Relaxed structures: amorphous Hf67Al21Ta12 oxide

A learned potential made each cell by melting and quenching, and DFT then relaxed it at 0 K.

A cell of the glass, with its volume free (Al8Hf23O68Ta4), relaxed in r2SCAN+rVV10:
103
Lattice="10.8704 0 0 0 10.8704 0 0 0 10.8704" pbc="T T T"
O 2.772 5.934 0.18
Hf 10.812 9.058 0.28
Hf 4.511 5.169 0.418
O 1.885 10.134 0.473
Al 6 10.075 0.53
O 0.154 6.994 0.627
Al 8.822 0.738 0.726
Ta 8.049 3.732 0.692
Hf 4.958 1.943 0.822
Hf 1.25 1.28 0.93
O 6.167 8.408 0.941
O 10.415 0.084 1.024
O 8.134 6.896 1.275
O 6.446 4.312 1.39
O 9.511 4.708 1.351
O 7.377 10.815 1.368
O 4.636 10.666 1.453
O 8.643 2.224 1.622
O 4.091 3.595 1.727
Al 3.034 10.015 1.827
O 4.853 6.388 2.008
Hf 9.961 6.413 2.236
O 10.154 8.651 2.257
O 2.603 0.711 2.589
O 0.462 2.16 2.592
O 5.927 2.012 2.661
Hf 6.683 7.492 2.827
O 2.528 8.728 2.921
O 1.399 6.051 3.142
Hf 3.354 6.862 3.26
Hf 5.446 4.01 3.356
O 6.833 5.508 3.37
Hf 7.112 0.539 3.47
O 9.131 0.334 3.647
O 8.641 7.198 3.684
O 7.304 9.369 3.7
O 4.955 8.144 3.932
Hf 9.417 9.088 4.035
O 10.021 5.218 4.147
Ta 10.75 1.398 4.153
Hf 3.206 1.093 4.413
O 4.212 5.325 4.357
O 0.284 10.273 4.474
O 5.334 0.319 4.622
O 4.287 2.703 4.74
Hf 8.043 5.367 4.921
O 0.002 7.721 4.911
O 9.765 2.733 5.007
Ta 0.751 5.871 4.981
O 6.682 3.706 5.062
Hf 1.649 8.945 5.108
Al 4.969 9.493 5.074
O 1.484 1.575 5.206
O 3.281 10.106 5.223
O 2.572 7.086 5.265
O 7.461 1.31 5.429
O 7.054 6.938 5.473
O 1.928 4.609 5.861
Hf 5.689 2.068 6.101
Hf 3.878 5.449 6.416
Hf 8.679 2.463 6.648
O 5.549 9.18 6.679
O 10.786 5.714 6.817
O 8.664 8.886 6.84
O 8.191 4.619 6.87
O 1.465 9.129 7.058
O 9.777 0.834 7.25
O 4.621 3.664 7.248
Hf 6.968 7.801 7.195
O 5.584 6.079 7.397
O 4.67 1.007 7.542
Al 1.366 4.857 7.697
O 6.929 2.598 7.916
O 2.763 5.887 7.95
O 7.149 0.063 7.992
O 10.053 3.264 7.966
O 1.814 3.175 8.172
Al 5.443 10.163 8.293
Hf 9.499 5.204 8.376
Hf 8.986 10.12 8.37
O 2.138 0.737 8.463
Hf 6.23 4.567 8.545
Hf 0.305 1.685 8.61
O 8.115 6.684 8.588
Hf 3.509 2.294 8.701
Ta 2.006 9.655 8.733
O 3.826 9.497 8.781
O 6.452 8.736 9.07
O 0.089 10.401 9.232
Al 7.026 1.318 9.279
O 0.451 5.355 9.252
O 8.138 4.318 9.699
O 1.324 8.141 9.717
O 8.678 0.884 9.836
O 4.721 3.648 9.8
O 5.651 0.269 9.989
O 5.989 5.939 10.096
O 9.034 8.861 10.133
Al 1.331 6.455 10.288
O 0.292 2.281 10.448
Hf 7.375 7.486 10.391
O 3.127 1.774 10.735
O 6.706 2.356 10.693

A cell of the glass, with its volume free (Al6Hf23O65Ta4), relaxed in r2SCAN+rVV10:
98
Lattice="10.6636 0 0 0 10.6636 0 0 0 10.6636" pbc="T T T"
O 3.866 8.539 0.095
O 0.727 0.582 0.237
O 8.227 2.258 0.426
Hf 1.603 9.244 0.428
O 5.187 2.045 0.623
O 5.439 6.096 0.707
O 8.335 5.746 0.847
Hf 9.534 0.728 0.927
Hf 4.369 0.142 1.172
O 1.764 7.229 1.234
Hf 9.279 7.449 1.159
Hf 5.346 3.984 1.306
O 6.127 10.015 1.276
Hf 9.021 3.931 1.423
O 10.343 9.252 1.375
Hf 3.767 7.024 1.495
O 0.286 4.954 1.891
O 2.623 9.848 2.04
O 10.315 2.435 2.079
O 7.103 4.035 2.227
O 3.851 5.059 2.32
O 8.664 0.083 2.6
O 8.081 8.319 2.633
Al 7.161 9.796 2.592
O 4.173 0.658 3.169
O 5.151 2.971 3.17
O 4.271 7.809 3.208
Al 9.709 9.27 3.192
Ta 0.714 3.562 3.341
O 10.198 7.367 3.288
O 2.512 3.241 3.501
O 9.001 4.666 3.692
O 0.543 9.98 3.845
Al 7.261 4.097 4.041
Hf 2.601 10.275 4.043
Ta 4.111 4.309 4.126
O 6.452 10.086 4.203
O 7.484 2.304 4.36
Hf 5.512 1.37 4.537
O 5.831 5.159 4.464
Ta 9.74 6.215 4.641
O 0.285 2.41 4.681
O 0.748 5.078 4.663
Al 4.063 7.479 4.897
O 9.077 9.322 4.939
O 3.28 5.845 5.105
O 2.871 8.745 5.295
O 8.069 6.787 5.436
O 4.461 2.953 5.541
Hf 7.241 8.761 5.519
Al 10.489 10.242 5.521
O 1.552 0.443 5.667
O 4.185 0.286 5.769
O 5.583 7.494 5.804
O 7.484 4.165 5.945
Ta 8.227 2.331 6.23
O 9.627 0.974 6.322
O 10.644 6.716 6.283
O 6.593 1.318 6.412
Hf 1.703 5.588 6.531
O 9.911 3.582 6.559
Hf 0.858 2.138 6.684
Hf 6.509 5.795 6.714
O 0.397 9.234 6.867
O 2.336 3.669 6.951
Al 4.138 3.413 7.233
O 6.758 9.612 7.197
Hf 2.308 9.745 7.158
O 4.867 4.977 7.384
O 2.491 7.192 7.417
Hf 5.179 0.318 7.568
O 2.264 1.029 7.905
O 8.864 8.234 8.019
O 4.084 9.349 8.039
O 7.999 2.639 8.19
Hf 0.054 7.669 8.203
O 4.89 2.248 8.313
O 7.943 5.458 8.302
O 0.577 5.475 8.386
Hf 9.543 4.117 8.467
O 0.215 2.42 8.603
O 5.874 7.174 8.637
Hf 3.885 7.509 8.949
O 1.579 8.904 9.069
Hf 7.613 9.323 9.115
O 6.191 0.206 9.346
Hf 1.818 1.808 9.78
Hf 6.651 2.136 9.755
O 8.835 10.563 9.921
O 3.027 6.069 10.023
Hf 6.929 6.105 10.036
O 6.381 4.097 10.167
O 10.491 7.132 10.206
O 3.11 0.357 10.339
O 10.037 4.225 10.359
O 2.118 3.571 10.594
O 7.751 7.957 10.568
Hf 1.188 5.402 10.658

A cell of the glass, with its volume free (Al8Hf23O68Ta4), relaxed in r2SCAN+rVV10:
103
Lattice="10.6221 0 0 0 10.6221 0 0 0 10.6221" pbc="T T T"
Al 7.958 2.674 0.17
O 0.987 3.566 0.236
Al 6.756 10.423 0.288
Hf 4.768 4.771 0.418
O 1.522 7.122 0.439
O 7.905 7.003 0.579
Al 6.2 7.699 0.63
O 5.229 0.599 0.75
O 0.555 0.485 0.798
O 8.383 0.2 0.876
O 6.54 3.504 1.111
Hf 1.154 9.077 1.058
Hf 1.478 5.266 1.162
O 4.387 8.126 1.157
O 3.871 3.091 1.301
O 10.027 5.912 1.262
Hf 2.355 1.619 1.372
Hf 7.989 5.233 1.514
O 6.009 6.074 1.586
O 2.703 10.233 1.659
O 8.877 2.94 1.845
O 3.405 5.614 1.769
O 6.538 9.178 1.792
Hf 4.584 9.949 2.347
Hf 5.349 2.611 2.713
O 9.025 8.353 2.717
O 1.086 2.635 2.755
Hf 8.148 10.041 2.825
O 0.987 8.298 2.945
O 3.846 1.236 2.963
O 6.476 0.796 3.071
Hf 4.638 6.548 3.108
Ta 9.895 2.257 3.231
O 1.035 5.421 3.168
O 9.937 0.371 3.337
Hf 10.106 6.832 3.316
O 5.394 4.521 3.431
O 8.431 5.656 3.525
O 4.467 8.528 3.787
O 2.121 0.095 4.32
O 3.28 3.328 4.294
O 6.254 6.877 4.311
O 8.204 2.121 4.474
O 10.048 3.594 4.653
Hf 1.536 4.174 4.663
O 3.507 5.844 4.737
Hf 0.839 9.395 4.665
O 5.481 2.366 4.756
O 7.639 9.934 4.871
Al 6.66 1.018 4.983
Hf 3.453 1.35 5.167
Al 7.621 6.066 5.19
O 10.076 7.612 5.24
Hf 5.88 8.697 5.315
O 5.097 10.621 5.309
Hf 4.792 4.202 5.447
O 1.401 2.322 5.512
O 2.114 8.313 5.708
O 6.833 4.481 5.816
Ta 8.462 3.339 5.981
O 1.248 5.602 6.145
O 10.287 10.402 6.082
O 9.032 5.296 6.198
O 7.484 7.561 6.236
Ta 2.939 6.837 6.463
O 4.766 7.61 6.604
O 7.239 1.719 6.676
O 3.943 2.739 6.738
Hf 8.777 9.128 6.743
O 2.519 0.434 6.918
Al 10.335 6.359 6.859
Hf 0.673 1.342 7.026
O 3.98 5.177 7.17
O 6.707 9.576 7.27
O 9.64 2.784 7.351
O 9.937 7.882 7.804
Al 6.833 0.633 8.06
O 1.406 3.008 8.204
O 2.303 7.051 8.177
Hf 6.106 7.833 8.288
Hf 3.286 3.729 8.363
O 8.639 10.489 8.411
O 5.038 0.688 8.473
O 10.409 5.565 8.626
O 7.74 6.823 8.682
Hf 3.156 10.455 8.704
O 0.728 0.319 8.795
O 4.278 8.78 8.766
Hf 10.396 3.673 9.271
O 4.954 3.41 9.472
Hf 9.348 6.985 9.729
O 6.907 1.476 9.802
O 9.412 2.014 9.945
O 5.252 6.591 9.853
Hf 3.268 7.419 9.929
O 6.602 8.982 9.934
Ta 9.871 0.136 9.954
O 3.122 1.467 10.003
Al 4.999 1.692 9.952
O 3.016 5.161 9.951
O 2.234 9.21 10.001
O 8.54 4.339 10.278
O 10.036 8.86 10.459

A cell of the glass, with its volume free (Al7Hf23O69Ta5), relaxed in r2SCAN+rVV10:
104
Lattice="10.5842 0 0 0 10.5842 0 0 0 10.5842" pbc="T T T"
O 6.813 1.456 0.23
O 1.917 5.747 0.169
O 8.586 6.725 0.389
Ta 6.93 7.411 0.404
O 3.667 0.371 0.804
O 0.644 7.926 0.758
Hf 6.09 3.422 0.937
Hf 1.709 1.202 1.04
O 4.027 3.769 0.986
O 1.529 3.346 1.138
O 10.186 1.607 1.204
O 7.13 9.213 1.172
O 6.355 5.542 1.419
Hf 2.483 7.255 1.356
Hf 5.734 0.215 1.461
Hf 10.005 3.46 1.897
O 10.4 5.503 1.943
O 4.32 8.001 1.906
Hf 9.316 10.47 1.854
O 7.868 3.534 2.053
O 0.904 10.414 2.246
O 5.511 2.085 2.429
Al 2.87 3.777 2.507
O 7.758 0.762 2.647
O 2.609 1.922 2.735
O 2.603 5.602 2.673
O 7.123 7.424 3.09
O 9.71 8.988 3.145
Al 6.785 5.619 3.177
O 1.427 7.649 3.227
O 5.293 10.216 3.399
O 0.987 3.882 3.596
Ta 0.791 5.87 3.648
Hf 5.117 8.12 3.687
Hf 7.575 2.426 3.78
O 9.572 2.553 3.794
Hf 4.044 1.397 4.011
O 5.325 6.045 4.021
Hf 1.04 9.498 4.04
O 3.888 3.747 4.059
O 2.893 10.169 4.269
Hf 8.484 8.147 4.421
O 7.548 4.563 4.472
O 9.652 6.328 4.458
O 5.935 1.882 4.904
O 0.02 0.434 4.969
O 3.656 7.619 4.959
O 7.879 10.011 4.954
Hf 0.688 2.41 5.129
Hf 3.823 5.476 5.222
O 1.746 5.788 5.325
O 2.592 2.013 5.538
O 5.651 8.963 5.785
Ta 6.398 0.245 5.95
O 7.514 7.135 5.909
O 4.427 0.514 5.992
O 8.038 1.634 6.034
O 9.733 8.655 6.022
O 1.565 8.855 6.041
Hf 8.508 5.377 6.16
Hf 3.504 9.307 6.188
O 0.239 3.843 6.43
Hf 9.375 0.081 6.585
O 3.112 4.243 6.79
O 10.233 6.189 6.949
O 5.805 3.631 7.034
Al 1.449 5.107 7.014
O 4.871 6.317 7.045
Hf 4.059 2.377 7.072
O 0.244 1.507 7.216
Ta 0.425 7.864 7.292
O 7.519 9.85 7.431
O 8.508 3.81 7.486
Al 7.336 2.483 7.569
Hf 6.443 7.839 7.566
O 6.02 1.244 7.686
O 2.105 6.849 7.676
O 2.807 0.084 7.873
O 7.316 5.927 7.895
O 4.389 8.589 7.971
O 0.048 9.751 8.138
Ta 5.707 4.992 8.419
Al 1.208 0.594 8.47
Hf 10.154 3.118 8.518
O 8.579 1.478 8.57
Al 3.672 6.978 8.623
O 0.992 4.629 8.721
O 3.712 2.538 8.944
O 3.895 5.252 9.145
O 10.39 7.538 9.097
O 7.462 8.387 9.307
O 1.185 2.075 9.53
O 5.676 6.812 9.54
Hf 7.488 10.518 9.499
O 6.496 3.771 9.595
Hf 3.627 9.862 9.62
Hf 2.591 3.884 10.002
Al 0.132 9.034 10.045
O 5.547 10.032 9.981
O 3.141 7.978 10.055
O 1.501 10.236 10.084
O 9.716 4.043 10.374
Hf 10.497 5.978 10.483
O 9.283 9.982 10.49

A cell of the glass, with its volume free (Al7Hf22O67Ta5), relaxed in r2SCAN+rVV10:
101
Lattice="10.6178 0 0 0 10.6178 0 0 0 10.6178" pbc="T T T"
Hf 7.543 6.97 0.104
Ta 4.89 9.283 0.071
Al 10.476 9.6 0.118
O 3.242 8.113 0.198
O 2.703 5.415 0.259
Hf 1.118 6.805 0.259
Hf 7.497 0.947 0.412
Hf 9.565 3.999 0.631
O 7.598 4.994 0.564
O 5.99 2.388 0.706
O 6.041 7.962 0.801
O 3.806 0.145 0.945
O 9.801 6.141 1.133
O 5.153 4.956 1.228
Al 2.209 10.135 1.412
O 0.748 8.791 1.477
O 3.144 3.149 1.565
O 6.15 10.45 1.582
O 0.717 3.742 1.683
O 8.524 8.244 1.92
O 8.49 0.738 2.121
O 1.867 6.504 2.13
O 1.371 0.815 2.21
Hf 4.846 1.508 2.208
Hf 3.388 5.089 2.275
O 8.569 3.63 2.351
Hf 6.581 4.497 2.557
Al 9.178 6.753 2.71
O 2.983 9.248 2.829
Hf 7.468 9.679 3.009
Hf 1.6 2.473 3.114
O 6.318 2.621 3.255
Hf 1.398 8.085 3.345
O 7.647 6.111 3.389
O 5.935 8.299 3.361
O 3.571 2.171 3.672
O 4.991 0.086 3.806
Hf 8.463 2.249 3.83
O 4.91 5.186 3.764
O 10.523 6.616 3.871
O 2.219 4.536 4.009
O 10.47 2.64 4.164
O 3.013 7.273 4.342
Ta 4.285 8.835 4.272
O 7.756 0.475 4.444
Al 6.878 7.233 4.64
O 0.462 9.27 4.581
Al 0.926 5.479 4.76
O 7.948 8.666 4.809
O 8.003 3.511 5.275
Hf 4.047 1.233 5.367
O 1.777 1.358 5.386
O 5.263 7.436 5.518
Hf 3.898 5.535 5.602
O 3.517 9.852 5.639
O 10.549 4.614 5.89
O 9.698 1.025 6.13
O 5.902 0.944 6.195
Hf 0.381 2.609 6.203
O 1.922 5.981 6.209
O 7.412 6.4 6.19
Hf 0.708 10.225 6.226
Hf 7.996 10.279 6.235
O 4.072 3.622 6.262
Hf 8.427 4.728 6.736
O 9.635 9.262 7.128
O 6.461 9.323 7.193
O 3.603 1.287 7.371
O 4.42 6.188 7.45
O 9.85 6.313 7.619
Hf 6.144 7.363 7.587
O 1.825 3.668 7.709
O 1.84 9.475 7.669
O 9.779 3.402 7.765
Ta 0.898 5.347 7.816
O 0.76 1.163 7.898
O 7.752 0.908 7.979
Al 3.727 3.041 7.986
Ta 5.712 0.576 8.057
O 7.25 4.342 8.193
Al 9.519 7.933 8.258
O 5.503 2.326 8.669
Ta 2.369 0.309 8.77
Hf 9.514 1.676 8.784
O 1.959 6.621 8.77
O 7.899 7.661 8.878
O 4.965 8.147 9.039
O 4.166 10.332 9.051
O 4.15 4.299 9.22
O 2.822 2.086 9.511
Hf 3.954 6.389 9.454
O 6.04 6.07 9.563
Hf 6.161 3.963 9.832
O 0.4 5.022 9.833
O 10.416 8.115 9.777
O 6.411 10.326 9.784
O 8.232 2.679 10.136
O 9.25 0.07 10.177
O 0.1 2.531 10.228
O 1.43 10.377 10.351
Hf 1.899 3.486 10.529
